Relaxed surfaces of ZrFe2SiC (Cmcm)

Miller indices refer to the conventional cell with roughly a = 3.6 Å, b = 10.3 Å, c = 6.6 Å. A slab's termination, or an adsorbate's site, needn't be the most stable one. Unless it was free, the lattice is the bulk crystal's, which may come from another functional.

A (112) slab (20 C, 40 Fe, 20 Si and 20 Zr atoms), relaxed in r2SCAN:
100
Lattice="9.6898 0 0 2.4003 10.9483 0 0 0 25.7386" pbc="T T F"
Si 8.426 1.946 7.467
Si 9.626 7.42 7.467
Fe 0.861 2.769 7.603
Fe 2.061 8.243 7.603
Fe 6.319 2.565 8.039
Fe 7.519 8.039 8.039
C 6.05 4.355 8.101
C 7.25 9.829 8.101
C 1.221 4.42 8.172
C 2.421 9.894 8.172
Zr 3.672 4.038 8.274
Zr 4.872 9.512 8.274
Fe 4.624 0.656 8.408
Si 2.499 1.407 8.405
Zr 8.5 4.791 8.358
Fe 5.824 6.13 8.408
Si 3.699 6.881 8.405
Zr 9.7 10.265 8.358
Fe 0.311 0.627 8.741
Fe 1.511 6.101 8.742
Fe 8.307 2.194 9.834
Fe 9.507 7.668 9.834
Si 6.149 1.367 9.99
Si 7.35 6.841 9.99
Fe 3.953 2.057 10.333
Fe 5.153 7.531 10.333
Zr 1.266 3.488 10.457
C 3.68 3.89 10.512
C 8.539 3.859 10.5
Zr 2.466 8.962 10.457
C 9.739 9.333 10.5
C 4.88 9.365 10.512
Fe 2.249 0.266 10.551
Zr 6.108 4.224 10.639
Fe 3.45 5.74 10.551
Zr 7.309 9.698 10.639
Si 9.755 0.875 11.073
Si 10.955 6.349 11.073
Fe 7.604 0.041 11.167
Fe 8.804 5.515 11.167
Si 3.72 0.852 12.302
Fe 5.863 1.667 12.253
Si 4.92 6.326 12.302
Fe 7.064 7.141 12.253
Fe 1.568 1.55 12.712
Fe 2.768 7.024 12.712
Zr 8.568 2.932 12.801
Zr 9.768 8.406 12.801
C 1.289 3.33 12.869
C 6.134 3.33 12.869
Zr 3.7 3.729 12.937
C 2.489 8.804 12.869
C 7.334 8.804 12.869
Zr 4.9 9.203 12.937
Fe 10.699 5.11 13.026
Fe 11.899 10.585 13.026
Si 7.347 0.335 13.437
Si 8.548 5.809 13.437
Fe 6.404 4.994 13.486
Fe 7.604 10.468 13.486
Fe 3.463 1.146 14.571
Fe 4.663 6.62 14.571
Si 1.312 0.312 14.666
Si 2.512 5.786 14.666
Zr 6.159 2.437 15.1
Zr 7.359 7.911 15.1
Fe 8.817 0.92 15.188
C 3.728 2.801 15.238
C 8.587 2.77 15.227
Fe 10.018 6.394 15.188
C 9.787 8.244 15.227
C 4.928 8.276 15.238
Zr 1.312 3.173 15.282
Zr 2.512 8.647 15.282
Fe 8.314 4.603 15.405
Fe 9.514 10.077 15.405
Si 6.118 5.294 15.749
Si 7.318 10.768 15.749
Fe 3.96 4.467 15.905
Fe 5.16 9.941 15.905
Fe 1.066 0.559 16.997
Fe 2.266 6.034 16.997
Fe 6.443 0.53 17.331
Si 9.769 5.253 17.334
Fe 7.643 6.004 17.331
Si 10.969 10.727 17.334
Zr 3.767 1.87 17.381
Zr 4.968 7.344 17.381
Zr 8.595 2.623 17.465
Zr 9.796 8.097 17.465
C 1.357 2.241 17.567
C 6.217 2.306 17.638
C 2.557 7.715 17.567
C 7.417 7.78 17.638
Fe 5.948 4.096 17.7
Fe 7.148 9.57 17.7
Fe 1.716 3.892 18.135
Fe 2.916 9.366 18.135
Si 3.841 4.714 18.272
Si 5.042 10.189 18.272

A (111) slab (16 C, 32 Fe, 16 Si and 16 Zr atoms), relaxed in r2SCAN with the first 30 atoms held:
80
Lattice="7.6814 0 0 1.514 11.1056 0 0 0 26.5486" pbc="T T F"
Fe 4.32 0.056 11.387
Fe 5.077 5.609 11.387
Zr 3.112 3.273 11.685
Zr 3.869 8.826 11.685
Fe 0.48 1.804 11.887
Fe 1.237 7.357 11.887
Si 2.355 0.551 12.495
C 0.813 3.451 12.53
Si 3.112 6.104 12.495
C 1.57 9.004 12.53
Si 6.195 0.798 12.565
Si 6.952 6.351 12.565
Fe 1.146 5.098 13.173
Fe 1.903 10.651 13.173
Zr 6.195 3.629 13.376
Zr 6.952 9.181 13.376
Fe 4.23 1.293 13.673
Fe 4.987 6.845 13.673
C 3.897 3.03 13.999
C 4.653 8.583 13.999
Fe 3.563 4.768 14.325
Fe 4.32 10.321 14.325
Zr 1.598 2.432 14.622
Zr 2.355 7.985 14.622
Fe 6.647 0.963 14.825
Fe 7.404 6.516 14.825
Si 1.598 5.263 15.432
Si 2.355 10.816 15.432
C 6.98 2.61 15.468
C 7.737 8.163 15.468
Fe 7.33 2.852 7.796
Zr 1.329 5.33 7.797
Fe 8.087 8.405 7.796
Zr 2.086 10.883 7.797
C 6.873 4.617 8.053
C 7.63 10.169 8.053
Fe 5.86 0.831 8.56
Fe 6.617 6.384 8.56
Fe 1.958 2.638 8.896
Zr 4.746 4.061 8.926
Fe 2.715 8.19 8.896
Zr 5.503 9.613 8.926
Si 3.806 1.35 9.3
Si 4.563 6.902 9.3
C 2.387 4.272 9.521
C 3.144 9.825 9.521
Si 7.728 1.611 9.672
Si 8.485 7.164 9.672
Fe 1.926 0.378 10.213
Fe 2.683 5.931 10.213
Zr 7.701 4.442 10.516
Zr 8.458 9.995 10.516
Fe 5.713 2.052 10.714
Fe 6.47 7.605 10.714
C 5.41 3.839 11.058
C 6.167 9.392 11.058
Si 5.434 5.511 15.526
Si 6.191 11.064 15.526
Fe 7.3 4.265 16.153
Fe 8.057 9.818 16.153
Zr 4.644 2.733 16.356
Zr 5.401 8.286 16.356
Fe 2.712 0.513 16.595
Fe 3.469 6.066 16.595
C 2.343 2.227 16.941
C 3.1 7.78 16.941
Fe 2.056 3.941 17.258
Fe 2.813 9.494 17.258
Zr 7.741 1.601 17.438
Zr 8.498 7.154 17.438
Fe 5.165 0.151 17.81
Fe 5.922 5.704 17.81
C 5.637 1.816 18.291
C 6.394 7.368 18.291
Si 3.866 4.662 18.371
Si 4.623 10.215 18.371
Si 7.894 4.346 18.451
Si 8.651 9.898 18.451
Fe 5.84 3.494 18.85
Fe 6.597 9.047 18.85

A (110) slab (16 C, 32 Fe, 16 Si and 16 Zr atoms), relaxed in r2SCAN:
80
Lattice="6.883 0 0 0 11.2083 0 0 0 27.7485" pbc="T T F"
Zr 1.721 5.493 7.856
Zr 1.721 11.097 7.856
Si 5.162 1.941 8.108
Si 5.162 7.545 8.108
Fe 0.403 2.84 8.399
Fe 3.038 2.84 8.399
Fe 0.403 8.444 8.399
Fe 3.038 8.444 8.399
C 0.061 4.535 8.994
C 3.38 4.535 8.994
C 0.061 10.139 8.994
C 3.38 10.139 8.994
Fe 3.827 0.631 9.519
Fe 6.497 0.631 9.519
Fe 3.827 6.236 9.519
Fe 6.497 6.236 9.519
Si 1.721 1.629 9.884
Si 1.721 7.234 9.884
Zr 5.162 3.694 10.42
Zr 5.162 9.298 10.42
Zr 1.721 4.413 10.811
Zr 1.721 10.017 10.811
Si 5.162 0.852 11.38
Si 5.162 6.456 11.38
Fe 0.364 1.845 11.727
Fe 3.078 1.845 11.727
Fe 0.364 7.449 11.727
Fe 3.078 7.449 11.727
C 3.457 3.525 12.241
C 6.868 3.525 12.241
C 3.457 9.129 12.241
C 6.868 9.129 12.241
Fe 3.814 5.201 12.78
Fe 6.51 5.201 12.78
Fe 3.814 10.806 12.78
Fe 6.51 10.806 12.78
Si 1.721 0.59 13.115
Si 1.721 6.194 13.115
Zr 5.162 2.626 13.73
Zr 5.162 8.23 13.73
Zr 1.721 3.394 14.018
Zr 1.721 8.998 14.018
Si 5.162 5.43 14.634
Si 5.162 11.035 14.634
Fe 0.373 0.819 14.968
Fe 3.069 0.819 14.968
Fe 0.373 6.423 14.968
Fe 3.069 6.423 14.968
C 0.015 2.495 15.508
C 3.426 2.495 15.508
C 0.015 8.099 15.508
C 3.426 8.099 15.508
Fe 3.805 4.175 16.022
Fe 6.519 4.175 16.022
Fe 3.805 9.779 16.022
Fe 6.519 9.779 16.022
Si 1.721 5.168 16.369
Si 1.721 10.772 16.369
Zr 5.162 1.608 16.937
Zr 5.162 7.212 16.937
Zr 1.721 2.327 17.329
Zr 1.721 7.931 17.329
Si 5.162 4.391 17.864
Si 5.162 9.995 17.864
Fe 0.386 5.389 18.229
Fe 3.056 5.389 18.229
Fe 0.386 10.993 18.229
Fe 3.056 10.993 18.229
C 3.503 1.485 18.755
C 6.822 1.485 18.755
C 3.503 7.089 18.755
C 6.822 7.089 18.755
Fe 3.845 3.181 19.35
Fe 6.479 3.181 19.35
Fe 3.845 8.785 19.35
Fe 6.479 8.785 19.35
Si 1.721 4.08 19.64
Si 1.721 9.684 19.64
Zr 5.162 0.527 19.892
Zr 5.162 6.131 19.892
